Relaxed surfaces of LaRh2In2 (P4/nmm)

Miller indices refer to the conventional cell with roughly a = 4.5 Å, c = 10.8 Å. A slab's termination, or an adsorbate's site, needn't be the most stable one. Unless it was free, the lattice is the bulk crystal's, which may come from another functional.

A (001) slab (8 In, 4 La and 8 Rh atoms), relaxed in r2SCAN with the first 10 atoms held:
20
Lattice="4.573 0 0 0 4.573 0 0 0 35.3081" pbc="T T F"
La 3.43 3.43 12.688
Rh 1.143 1.143 14.161
In 3.43 1.143 15.539
In 1.143 3.43 15.539
Rh 3.43 3.43 16.917
La 1.143 1.143 18.391
In 3.43 3.43 19.511
Rh 3.43 1.143 20.825
Rh 1.143 3.43 20.825
In 1.143 1.143 22.139
La 1.143 1.143 8.183
In 3.43 3.43 8.668
Rh 3.43 1.143 10.122
Rh 1.143 3.43 10.122
In 1.143 1.143 11.567
La 3.43 3.43 23.314
Rh 1.143 1.143 24.716
In 3.43 1.143 26.114
In 1.143 3.43 26.114
Rh 3.43 3.43 27.374

A (113) slab (40 In, 20 La and 40 Rh atoms), relaxed in r2SCAN with the first 40 atoms held:
100
Lattice="12.9344 0 0 3.2336 14.3475 0 0 0 27.5523" pbc="T T F"
Rh 6.467 11.605 11.588
Rh 12.934 11.605 11.588
In 4.85 9.496 11.848
In 8.084 9.496 11.848
In 11.318 9.496 11.848
In 14.551 9.496 11.848
Rh 6.467 7.388 12.108
Rh 12.934 7.388 12.108
La 3.234 12.691 12.585
La 9.701 12.691 12.585
In 3.234 3.291 12.737
In 9.701 3.291 12.737
Rh 1.617 1.229 13.039
Rh 4.85 1.229 13.039
Rh 8.084 1.229 13.039
Rh 11.318 1.229 13.039
In 6.467 13.516 13.342
In 12.934 13.516 13.342
La 6.467 4.116 13.494
La 12.934 4.116 13.494
Rh 3.234 9.418 13.971
Rh 9.701 9.418 13.971
In 4.85 7.31 14.23
In 8.084 7.31 14.23
In 11.318 7.31 14.23
In 14.551 7.31 14.23
Rh 3.234 5.202 14.49
Rh 9.701 5.202 14.49
La 6.467 10.504 14.967
La 12.934 10.504 14.967
In 6.467 1.105 15.119
In 12.934 1.105 15.119
Rh 4.85 13.391 15.422
Rh 8.084 13.391 15.422
Rh 11.318 13.391 15.422
Rh 14.551 13.391 15.422
In 3.234 11.329 15.724
In 9.701 11.329 15.724
La 3.234 1.93 15.876
La 9.701 1.93 15.876
In 3.078 7.787 7.842
In 9.632 7.791 7.793
La 12.871 3.654 7.86
In 3.303 3.457 8.176
In 9.502 3.495 8.164
Rh 1.679 5.618 8.549
Rh 11.1 5.668 8.555
Rh 8.204 5.774 8.644
Rh 4.545 5.763 8.699
La 12.793 8.119 9.009
La 6.365 8.169 9.061
In 14.314 11.219 9.101
In 11.444 11.401 9.228
In 8.161 11.756 9.504
In 4.657 11.883 9.562
Rh 9.652 9.54 9.705
Rh 3.319 9.577 9.701
Rh 10.127 13.441 10.24
La 9.623 0.568 10.304
Rh 15.362 13.31 10.323
La 3.283 0.639 10.425
Rh 1.744 3.345 10.435
Rh 11.103 3.343 10.397
Rh 4.575 3.38 10.493
Rh 8.302 3.428 10.518
In 6.411 5.262 10.481
In 12.871 5.324 10.563
In 12.912 1.455 10.868
In 6.455 1.604 10.884
La 9.578 6.371 11.025
La 3.225 6.381 11.055
Rh 12.906 6.663 16.245
In 7.967 5.027 16.437
Rh 6.475 7.234 16.43
In 4.883 5.099 16.584
Rh 12.825 3.218 16.782
In 1.864 5.005 16.884
In 10.953 5.077 16.98
La 9.494 8.326 17.027
La 3.245 8.403 17.056
Rh 6.389 2.878 17.163
Rh 14.3 10.878 17.528
Rh 11.554 0.846 17.566
Rh 1.404 0.939 17.574
Rh 11.529 10.906 17.58
Rh 7.845 11.008 17.588
Rh 5.022 11.093 17.619
In 12.893 13.23 17.608
In 6.522 13.332 17.62
In 12.865 8.625 17.939
Rh 3.702 3.373 18.189
Rh 8.971 3.516 18.366
In 6.37 8.948 18.372
La 3.263 13.047 18.55
In 7.971 1.072 18.718
In 4.956 1.118 18.772
La 9.714 12.239 18.905
In 11.372 2.937 19.281
In 1.324 3.017 19.268
La 6.675 4.332 19.324

A (311) slab (32 In, 16 La and 32 Rh atoms), relaxed in r2SCAN with the first 28 atoms held:
80
Lattice="11.5177 0 0 5.447 13.396 0 0 0 27.1021" pbc="T T F"
In 1.66 3.228 11.58
La 5.411 9.508 11.732
Rh 4.04 2.26 11.932
Rh 11.064 1.746 12.118
Rh 13.787 8.444 12.118
Rh 9.293 7.929 12.305
La 7.922 0.681 12.505
In 11.673 6.962 12.657
In 7.121 6.471 12.835
In 9.844 13.169 12.835
In 5.291 12.679 13.013
La 3.596 5.563 13.165
Rh 7.672 11.711 13.364
Rh 11.972 4.499 13.551
Rh 14.695 11.197 13.551
Rh 7.477 3.984 13.738
La 11.554 10.132 13.938
In 9.858 3.017 14.089
In 5.305 2.526 14.267
In 8.028 9.224 14.267
In 14.993 8.734 14.446
La 1.78 1.618 14.597
Rh 5.856 7.766 14.797
Rh 10.156 0.554 14.984
Rh 12.879 7.252 14.984
Rh 5.662 0.04 15.171
La 9.738 6.188 15.37
In 13.489 12.468 15.522
Rh 1.653 0.214 8.258
In 9.479 12.144 8.317
In 11.771 5.232 8.458
In 5.293 11.648 8.648
In 7.467 4.387 8.691
La 13.49 12.991 8.695
Rh 1.613 3.036 8.928
La 3.78 4.076 9.115
In 10.893 1.588 9.171
Rh 7.587 10.559 9.277
La 11.835 8.715 9.71
Rh 8.287 1.968 9.784
In 7.855 7.902 9.777
Rh 15.189 9.942 9.852
In 5.483 1.152 9.964
In 3.668 7.298 9.975
Rh 10.292 6.738 10.059
Rh 6.02 6.02 10.303
Rh 11.04 11.952 10.513
La 2.033 0.02 10.651
Rh 13.125 5.791 10.707
Rh 15.361 12.893 10.719
La 9.79 4.348 11.218
In 13.38 11.038 11.319
In 6.324 3.613 11.415
In 9.062 10.396 11.418
In 6.087 5.299 15.684
In 8.825 12.083 15.687
In 13.287 4.657 15.783
La 5.359 11.347 15.884
Rh 11.305 2.802 16.383
Rh 13.542 9.905 16.396
La 7.669 2.279 16.451
Rh 4.109 3.743 16.589
Rh 9.129 9.676 16.799
Rh 4.857 8.957 17.043
In 4.219 1.147 17.138
In 11.481 8.397 17.127
Rh 1.415 0.332 17.318
Rh 11.478 5.753 17.25
In 7.294 7.793 17.325
La 3.314 6.98 17.392
Rh 7.562 5.136 17.825
In 10.327 0.711 17.931
La 11.369 11.619 17.987
Rh 13.536 12.659 18.174
La 1.659 2.704 18.407
In 7.682 11.308 18.411
In 9.857 4.047 18.454
In 14.896 10.464 18.644
Rh 8.049 2.085 18.844
In 5.67 3.551 18.786

A (213) slab (24 In, 12 La and 24 Rh atoms), relaxed in r2SCAN with the first 23 atoms held:
60
Lattice="10.2255 0 0 -2.0451 12.2224 0 0 0 26.1401" pbc="T T F"
In 7.669 4.986 11.245
Rh 6.647 11.153 11.213
La 1.534 0.718 11.358
La 0.511 6.468 11.567
In 4.601 2.2 11.68
Rh 3.579 8.256 11.712
Rh 2.556 3.85 11.905
In 1.534 9.961 11.905
Rh 5.624 4.363 12.789
In 4.601 10.474 12.789
In 3.579 6.013 13.014
Rh 2.556 12.179 12.982
La 7.669 1.745 13.126
La 6.647 7.495 13.336
In 0.511 3.226 13.449
Rh -0.511 9.283 13.481
Rh 8.692 4.876 13.673
In 7.669 10.988 13.673
Rh 1.534 5.39 14.558
In 0.511 11.501 14.558
Rh 0.511 0.983 14.751
In -0.511 7.039 14.782
La 3.579 2.771 14.895
In 2.984 0.118 7.973
In -0.372 7.716 8.312
La 8.201 10.849 8.357
La 9.162 4.267 8.464
Rh 0.74 1.319 8.664
Rh 4.607 1.957 8.998
In 2.496 8.287 9.218
In 2.306 3.315 9.269
Rh 1.326 5.778 9.266
Rh 0.432 10.1 9.368
In 8.634 1.18 9.835
Rh 7.691 7.152 9.757
La 3.56 11.845 9.916
La 4.754 5.478 10.013
Rh 6.706 2.863 10.147
In 5.661 8.862 10.075
Rh -0.194 3.404 10.775
In -1.552 9.291 11.103
La 2.522 8.521 14.91
In 6.348 4.651 15.299
Rh 5.687 10.15 15.277
In 3.637 11.889 15.502
Rh 4.227 6.181 15.579
Rh 6.796 2.129 15.846
Rh 7.411 6.92 15.995
In 8.591 0.248 16.349
Rh 1.345 3.121 16.323
La 9.19 3.899 16.548
Rh 3.388 0.422 16.792
La 8.589 9.585 16.761
In 5.351 8.184 17.006
In 2.143 5.495 17.193
Rh 0.106 8.033 17.182
Rh 2.803 8 17.401
In 0.954 0.773 17.58
In 5.26 1.864 17.948
In 1.631 10.296 17.878

A (212) slab (24 In, 12 La and 24 Rh atoms), relaxed in r2SCAN with the first 22 atoms held:
60
Lattice="10.2255 0 0 2.0451 11.3347 0 0 0 27.0787" pbc="T T F"
In 0.511 1.911 11.629
In 3.579 4.731 11.635
Rh 8.692 3.505 12.109
In 4.601 9.173 12.109
La 6.647 6.144 12.184
Rh 9.714 7.888 12.606
Rh 2.556 10.827 12.565
La 3.579 1.236 12.987
Rh 1.534 3.874 13.063
In 7.669 9.542 13.063
In 6.647 2.649 13.537
In 9.714 5.469 13.542
Rh 4.601 4.243 14.016
In 10.737 9.911 14.016
La 2.556 6.882 14.092
Rh 6.647 0.23 14.473
Rh 5.624 8.626 14.513
La 9.714 1.974 14.894
Rh 7.669 4.612 14.97
In 3.579 10.28 14.97
In 2.556 3.387 15.444
In 5.624 6.207 15.449
In 2.444 7.462 8.321
In 1.263 2.803 8.351
La 4.927 4.602 8.804
Rh 11.412 9.626 9.009
In 6.294 7.718 9.135
Rh 9.326 11.327 9.064
Rh 9.902 0.848 9.234
In 8.004 2.759 9.333
La 3.96 10.785 9.429
In 4.963 1.12 9.623
Rh 7.641 5.426 9.847
In 9.008 8.594 9.893
Rh 2.887 2.513 10.392
La 10.372 5.344 10.419
Rh 4.011 7.097 10.383
Rh 6.668 9.968 10.53
Rh 5.875 3.33 11.013
In 1.734 8.532 11.279
La 7.765 0.237 11.46
La 8.596 7.881 15.618
In 6.446 10.921 15.799
Rh 10.485 4.788 16.066
Rh 11.738 9.485 16.549
Rh 2.124 1.021 16.695
La 5.989 2.774 16.66
Rh 3.248 5.605 16.686
Rh 8.72 2.692 17.232
In 9.398 10.859 17.186
In 11.398 6.998 17.455
La 4.221 8.668 17.65
In 8.357 5.359 17.746
Rh 6.459 7.27 17.844
In 10.067 0.4 17.943
Rh 9.08 8.125 18.014
Rh 6.994 9.827 18.07
La 1.209 3.516 18.274
In 4.872 5.315 18.727
In 3.691 0.656 18.758

A (103) slab (16 In, 8 La and 16 Rh atoms), relaxed in r2SCAN with the first 20 atoms held:
40
Lattice="4.573 0 0 0 17.3192 0 0 0 25.4091" pbc="T T F"
Rh 1.143 7.358 10.611
In 3.43 16.017 10.611
Rh 3.43 13.365 10.915
In 1.143 4.744 10.966
La 1.143 10.654 11.143
La 3.43 2.25 11.474
In 3.43 8.16 11.652
Rh 1.143 16.858 11.703
Rh 3.43 5.547 12.007
In 1.143 14.206 12.007
Rh 1.143 3.735 13.402
In 3.43 12.395 13.402
Rh 3.43 9.743 13.707
In 1.143 1.122 13.757
La 1.143 7.032 13.935
La 3.43 15.947 14.266
In 3.43 4.537 14.443
Rh 1.143 13.236 14.494
Rh 3.43 1.924 14.798
In 1.143 10.584 14.798
In 3.43 2.177 7.926
In 1.143 8.147 7.91
Rh 3.43 16.677 8.088
Rh 1.143 10.66 8.579
In 3.43 11.807 8.735
La 1.143 14.398 8.659
La 3.43 5.975 8.94
Rh 1.143 3.013 9.008
In 1.143 0.385 9.126
Rh 3.43 8.992 9.151
Rh 1.143 0.29 16.258
In 3.43 8.897 16.283
Rh 3.43 6.269 16.401
La 1.143 3.306 16.469
La 3.43 12.203 16.75
In 1.143 14.794 16.674
Rh 3.43 15.941 16.83
Rh 1.143 9.924 17.321
In 3.43 1.135 17.499
In 1.143 7.105 17.483

A (313) slab (32 In, 16 La and 32 Rh atoms), relaxed in r2SCAN with the first 28 atoms held:
80
Lattice="11.5177 0 0 -1.8157 14.3467 0 0 0 26.3426" pbc="T T F"
Rh 0.409 8.069 11.31
La 4.291 12.933 11.578
In 9.546 3.395 11.664
Rh 8.34 1.056 11.833
Rh 7.432 8.229 11.833
In 6.226 5.89 12.003
La 9.666 10.698 12.089
Rh 3.846 1.216 12.357
In 1.674 6.042 12.502
In 0.766 13.216 12.502
Rh 0.409 3.696 12.648
La 4.291 8.56 12.916
In 7.731 13.368 13.001
Rh 7.432 3.856 13.171
Rh 6.525 11.029 13.171
In 6.226 1.517 13.341
La 9.666 6.325 13.426
Rh 2.03 11.189 13.694
In 1.674 1.669 13.84
In 0.766 8.843 13.84
Rh -1.407 13.67 13.986
La 4.291 4.187 14.254
In 7.731 8.995 14.339
Rh 6.525 6.656 14.509
Rh 5.617 13.83 14.509
In 4.411 11.491 14.679
La 9.666 1.952 14.764
Rh 2.03 6.816 15.032
In 8.07 4.733 7.806
In 3.6 4.46 8.536
Rh 11.075 0.995 8.572
La -0.099 9.976 8.682
In 3.267 11.359 8.72
Rh 1.637 2.614 8.883
In 9.696 12.71 8.944
In 8.41 0.209 9.07
Rh 9.206 2.812 9.171
La 5.926 7.239 9.16
In 2.081 7.351 9.332
Rh 3.981 13.874 9.345
La 0.012 4.519 9.351
In 3.373 0.611 9.649
Rh 8.805 10.192 9.653
Rh 0.799 12.352 9.824
Rh 3.966 9.075 10.059
In 9.529 7.646 10.169
La 6.423 2.748 10.279
Rh 8.229 5.376 10.379
In 6.245 10.316 10.539
Rh 7.537 12.599 10.544
Rh 3.847 5.956 10.782
La 0.037 0.871 11.045
In 2.778 3.397 11.245
In 1.825 10.332 11.256
In 0.615 4.553 15.087
In -0.338 11.488 15.097
La 2.402 14.014 15.298
Rh 10.11 8.929 15.56
Rh 6.42 2.286 15.799
In 7.712 4.57 15.803
Rh 5.728 9.51 15.963
La 7.534 12.137 16.064
In 4.428 7.239 16.174
Rh 9.991 5.81 16.283
Rh 1.641 2.533 16.519
Rh 5.152 4.693 16.69
In -0.934 14.274 16.694
Rh 9.976 1.011 16.997
In 0.359 7.534 17.011
La 2.427 10.366 16.991
La 8.031 7.646 17.183
Rh 4.751 12.073 17.172
In 7.363 0.329 17.273
In 4.262 2.175 17.399
Rh 0.803 12.271 17.46
In 10.69 3.526 17.623
La 2.538 4.909 17.661
In -1.16 10.425 17.807
Rh 2.882 13.89 17.771
In 5.887 10.152 18.537

A (101) slab (12 In, 6 La and 12 Rh atoms), relaxed in r2SCAN with the first 10 atoms held:
30
Lattice="4.573 0 0 0 11.5177 0 0 0 27.265" pbc="T T F"
La 1.143 11.482 12.017
La 3.43 6.107 12.183
In 3.43 2.581 13.149
Rh 1.143 8.34 13.149
Rh 1.143 3.846 13.696
In 3.43 9.546 13.671
Rh 3.43 0.409 14.701
In 1.143 6.226 14.726
In 1.143 1.674 15.248
Rh 3.43 7.432 15.248
La 1.143 2.023 8.417
La 3.43 8.188 8.361
In 3.43 4.657 8.623
Rh 1.143 5.782 9.145
Rh 1.143 10.139 9.313
In 3.43 11.403 9.336
Rh 3.43 2.431 10.256
In 1.143 7.877 10.627
Rh 3.43 9.208 11.022
In 1.143 3.797 11.061
La 3.43 4.329 16.056
La 1.143 9.365 16.167
Rh 3.43 10.264 17.279
In 3.43 1.433 17.444
Rh 1.143 6.25 17.352
Rh 1.143 2.783 17.785
In 3.43 7.548 18.052
Rh 3.43 4.865 18.481
In 1.143 0.016 18.75
In 1.143 4.652 19.661
